Relaxed structures from a DFT study of the aqueous equilibrium C6H16NO3⁺ ⇌ C6H15NO3 + H⁺; ligand, in any protonation state: triethanolamine

They can include metastable forms and fragments. Learned potentials proposed many of the starting structures.

A dissolved species (6 C, 16 H, 1 N and 3 O atoms, charge +1, singlet), relaxed in B3LYP-D4 in a continuum of water:
26
pbc="F F F"
N 0.343 0 -0.166
C 0.961 -1.342 0.122
C 0.64 -1.813 1.525
O -0.777 -1.9 1.642
C 1.123 1.131 0.45
C 0.249 2.341 0.697
O -0.802 1.949 1.576
C 0.097 0.21 -1.636
C -1.14 -0.527 -2.104
O -2.249 -0.038 -1.354
H 0.555 -2.053 -0.608
H 2.044 -1.254 -0.035
H 1.118 -2.798 1.664
H 1.049 -1.128 2.285
H 1.957 1.368 -0.225
H 1.529 0.768 1.401
H -0.165 2.741 -0.243
H 0.882 3.124 1.149
H 0.993 -0.124 -2.176
H -0.031 1.287 -1.797
H -1.261 -0.326 -3.182
H -1.035 -1.616 -1.973
H -1.483 2.637 1.583
H -1.013 -1.994 2.577
H -2.997 -0.644 -1.463
H -0.586 0 0.291

A dissolved species (6 C, 16 H, 1 N and 3 O atoms, charge +1, singlet), relaxed in B3LYP-D4 in a continuum of water:
26
pbc="F F F"
N -0.018 -0.25 0.314
C -1.506 -0.18 0.517
C -2.26 -0.033 -0.802
O -1.778 1.051 -1.585
C 0.428 -1.465 -0.468
C 1.393 -1.063 -1.561
O 0.697 -0.203 -2.469
C 0.764 -0.093 1.591
C 0.75 1.338 2.086
O 1.258 2.162 1.039
H -1.814 -1.092 1.047
H -1.698 0.688 1.157
H -3.311 0.17 -0.55
H -2.236 -0.967 -1.384
H 0.893 -2.171 0.23
H -0.458 -1.942 -0.901
H 2.268 -0.543 -1.136
H 1.744 -1.975 -2.07
H 1.795 -0.395 1.361
H 0.345 -0.783 2.335
H -0.263 1.66 2.374
H 1.389 1.387 2.984
H 0.228 0.581 -0.248
H -0.993 0.749 -2.083
H 1.339 0.281 -3.009
H 1.045 3.087 1.23

A dissolved species (6 C, 16 H, 1 N and 3 O atoms, charge +1, singlet), relaxed in B3LYP-D4 in a continuum of water:
26
pbc="F F F"
N -0.309 -0.08 -0.245
C -1.117 -0.653 0.893
C -0.275 -0.932 2.132
O 0.679 -1.974 1.997
C 0.397 -1.144 -1.066
C 1.869 -0.831 -1.208
O 2.451 -0.876 0.097
C -1.094 0.86 -1.124
C -1.349 2.187 -0.442
O -0.086 2.747 -0.093
H -1.621 -1.552 0.513
H -1.88 0.086 1.166
H -0.973 -1.229 2.928
H 0.216 0.005 2.452
H 0.257 -2.107 -0.563
H -0.087 -1.195 -2.047
H 2.321 -1.588 -1.871
H 2.019 0.163 -1.661
H -2.031 0.359 -1.4
H -0.491 1.017 -2.028
H -1.892 2.829 -1.157
H -1.981 2.07 0.453
H -0.223 3.469 0.538
H 3.338 -0.488 0.081
H 1.437 -1.652 1.47
H 0.423 0.508 0.185

A dissolved species (6 C, 16 H, 1 N and 3 O atoms, charge +1, singlet), relaxed in B3LYP-D4 in a continuum of water:
26
pbc="F F F"
N -0.287 0.002 -0.28
C -1.107 -0.337 0.938
C -0.252 -0.744 2.122
O 0.472 -1.945 1.853
C 0.116 -1.227 -1.07
C 1.605 -1.204 -1.368
O 2.375 -1.022 -0.184
C -0.919 1.046 -1.161
C -0.828 2.427 -0.548
O 0.549 2.713 -0.32
H -1.82 -1.118 0.643
H -1.67 0.558 1.227
H -0.931 -0.884 2.979
H 0.446 0.076 2.369
H -0.141 -2.105 -0.471
H -0.475 -1.253 -1.994
H 1.859 -2.149 -1.879
H 1.861 -0.373 -2.043
H -1.961 0.752 -1.341
H -0.37 1.024 -2.111
H -1.275 3.139 -1.262
H -1.397 2.493 0.394
H 0.621 3.492 0.252
H 2.004 -1.578 0.528
H 0.935 -2.211 2.662
H 0.59 0.427 0.065

A dissolved species with 12 outer waters (6 C, 40 H, 1 N and 15 O atoms, charge +1, singlet), relaxed in B3LYP-D4 in a continuum of water:
62
pbc="F F F"
N 2.371 -0.032 -1.125
C 2.602 -1.501 -0.89
C 2.528 -1.897 0.571
O 1.2 -1.745 1.065
C 3.547 0.807 -0.697
C 3.12 2.227 -0.369
O 2.086 2.185 0.601
C 1.976 0.279 -2.546
C 0.66 -0.327 -2.988
O -0.419 0.14 -2.188
H 1.842 -2.052 -1.453
H 3.589 -1.743 -1.306
H 2.841 -2.953 0.63
H 3.225 -1.31 1.189
H 4.294 0.778 -1.501
H 3.971 0.337 0.197
H 2.774 2.765 -1.266
H 4.007 2.759 0.016
H 2.789 -0.086 -3.189
H 1.927 1.371 -2.627
H 0.52 -0.029 -4.041
H 0.688 -1.427 -2.962
H 1.347 2.804 0.356
H 1.241 -1.598 2.05
H -1.131 -0.565 -2.174
H 1.592 0.264 -0.516
O -1.425 2.636 -2.016
H -1.438 3.099 -2.867
H -1.024 1.746 -2.193
O -2.201 -1.808 -1.936
H -1.659 -2.398 -1.35
H -2.803 -1.35 -1.306
O -3.903 2.15 -0.877
H -4.025 2.812 -0.18
H -3.032 2.369 -1.288
O -0.813 0.137 0.605
H -0.128 -0.53 0.83
H -0.647 0.313 -0.344
O -0.707 -3.363 -0.23
H -1.36 -3.652 0.45
H -0.054 -2.813 0.255
O 1.47 1.602 3.234
H 0.536 1.872 3.095
H 1.869 1.757 2.348
O 1.405 -1.087 3.64
H 0.616 -1.28 4.169
H 1.416 -0.098 3.536
O -3.467 -0.382 0.117
H -2.542 -0.268 0.439
H -3.721 0.517 -0.206
O -4.711 -2.401 1.421
H -4.327 -1.597 0.989
H -5.044 -2.096 2.279
O -2.629 -4.18 1.585
H -3.382 -3.536 1.582
H -2.307 -4.187 2.499
O -0.038 3.757 0.116
H -0.528 3.392 0.886
H -0.516 3.403 -0.67
O -1.071 2.269 2.24
H -1.947 2.28 2.653
H -1.048 1.464 1.662

A dissolved species with 12 outer waters (6 C, 40 H, 1 N and 15 O atoms, charge +1, singlet), relaxed in B3LYP-D4 in a continuum of water:
62
pbc="F F F"
N 1.532 0.889 -1.85
C 2.287 -0.412 -1.902
C 2.448 -1.054 -0.54
O 1.168 -1.314 0.021
C 2.318 1.979 -1.165
C 1.42 2.97 -0.447
O 0.721 2.34 0.615
C 1.078 1.331 -3.217
C -0.051 0.495 -3.79
O -1.218 0.627 -2.992
H 1.729 -1.086 -2.562
H 3.266 -0.203 -2.352
H 3.009 -1.992 -0.69
H 3.035 -0.422 0.144
H 2.931 2.472 -1.931
H 2.985 1.506 -0.437
H 0.706 3.441 -1.142
H 2.07 3.766 -0.048
H 1.959 1.3 -3.873
H 0.748 2.373 -3.121
H -0.238 0.873 -4.809
H 0.227 -0.565 -3.879
H -0.253 2.33 0.427
H 1.275 -1.542 0.986
H -1.587 -0.257 -2.758
H 0.685 0.72 -1.283
O -0.817 -3.672 2.097
H -0.735 -3.683 1.115
H -1.518 -3.007 2.282
O -1.898 2.183 0.184
H -2.43 2.516 0.949
H -2.254 2.555 -0.657
O -1.717 0.873 3.826
H -0.776 0.895 3.523
H -2.064 0.028 3.465
O -2.528 -1.499 2.528
H -3.483 -1.627 2.428
H -2.217 -1.116 1.664
O -0.313 -3.537 -0.693
H -1.038 -3.137 -1.213
H 0.29 -2.775 -0.528
O -2.166 -1.741 -2.017
H -3.111 -1.918 -2.14
H -2.083 -1.292 -1.133
O -3.057 2.868 2.543
H -2.6 2.142 3.048
H -4.004 2.689 2.642
O -1.524 -0.48 0.254
H -0.557 -0.618 0.18
H -1.67 0.5 0.207
O -2.508 2.932 -2.367
H -3.429 2.875 -2.663
H -2.08 2.1 -2.688
O 0.906 0.822 2.949
H 0.957 1.263 2.073
H 1.048 -0.136 2.787
O 1.262 -1.943 2.6
H 2.091 -2.414 2.852
H 0.552 -2.629 2.527
O 3.658 -3.146 3.257
H 3.923 -3.819 2.61
H 3.644 -3.617 4.105

A dissolved species with 12 outer waters (6 C, 40 H, 1 N and 15 O atoms, charge +1, singlet), relaxed in B3LYP-D4 in a continuum of water:
62
pbc="F F F"
N 2.118 0.687 -1.604
C 2.951 -0.559 -1.451
C 2.62 -1.271 -0.153
O 1.267 -1.698 -0.19
C 2.775 1.876 -0.954
C 1.761 2.911 -0.518
O 0.92 2.328 0.468
C 1.74 0.964 -3.034
C 0.682 0.012 -3.548
O -0.519 0.184 -2.805
H 2.728 -1.221 -2.296
H 4.008 -0.267 -1.505
H 3.297 -2.136 -0.061
H 2.789 -0.617 0.717
H 3.496 2.289 -1.672
H 3.321 1.508 -0.077
H 1.158 3.273 -1.366
H 2.315 3.773 -0.108
H 2.658 0.892 -3.633
H 1.368 1.994 -3.081
H 0.523 0.25 -4.614
H 1.022 -1.035 -3.489
H 0.003 2.681 0.388
H 0.754 -1.389 0.601
H -1.111 -0.584 -2.998
H 1.235 0.516 -1.093
O 1.316 2.685 3.16
H 1.063 1.819 3.547
H 1.289 2.535 2.185
O -2.16 1.495 4.659
H -1.972 2.276 4.074
H -2.905 1.037 4.241
O -1.901 -3.132 2.217
H -1.586 -3.657 2.968
H -1.806 -3.727 1.428
O -1.732 0.326 -0.262
H -1.219 -0.081 0.482
H -1.141 0.292 -1.045
O -0.039 -3.476 -1.806
H -0.699 -2.968 -2.326
H 0.458 -2.808 -1.279
O -1.731 2.939 0.404
H -1.874 1.995 0.125
H -2.126 3.492 -0.286
O 0.215 0.294 4.122
H 0.534 -0.261 4.849
H -0.666 0.652 4.411
O -1.351 3.586 3.106
H -1.568 3.399 2.167
H -0.389 3.375 3.171
O -2.055 -2.031 -3.099
H -2.743 -1.92 -2.391
H -2.527 -2.272 -3.91
O -1.686 -4.687 -0.014
H -1.055 -4.279 -0.666
H -1.327 -5.568 0.169
O -3.599 -1.56 -0.928
H -4.457 -1.133 -1.071
H -2.994 -0.834 -0.629
O -0.387 -0.926 1.741
H -0.134 -0.507 2.599
H -0.923 -1.728 1.97
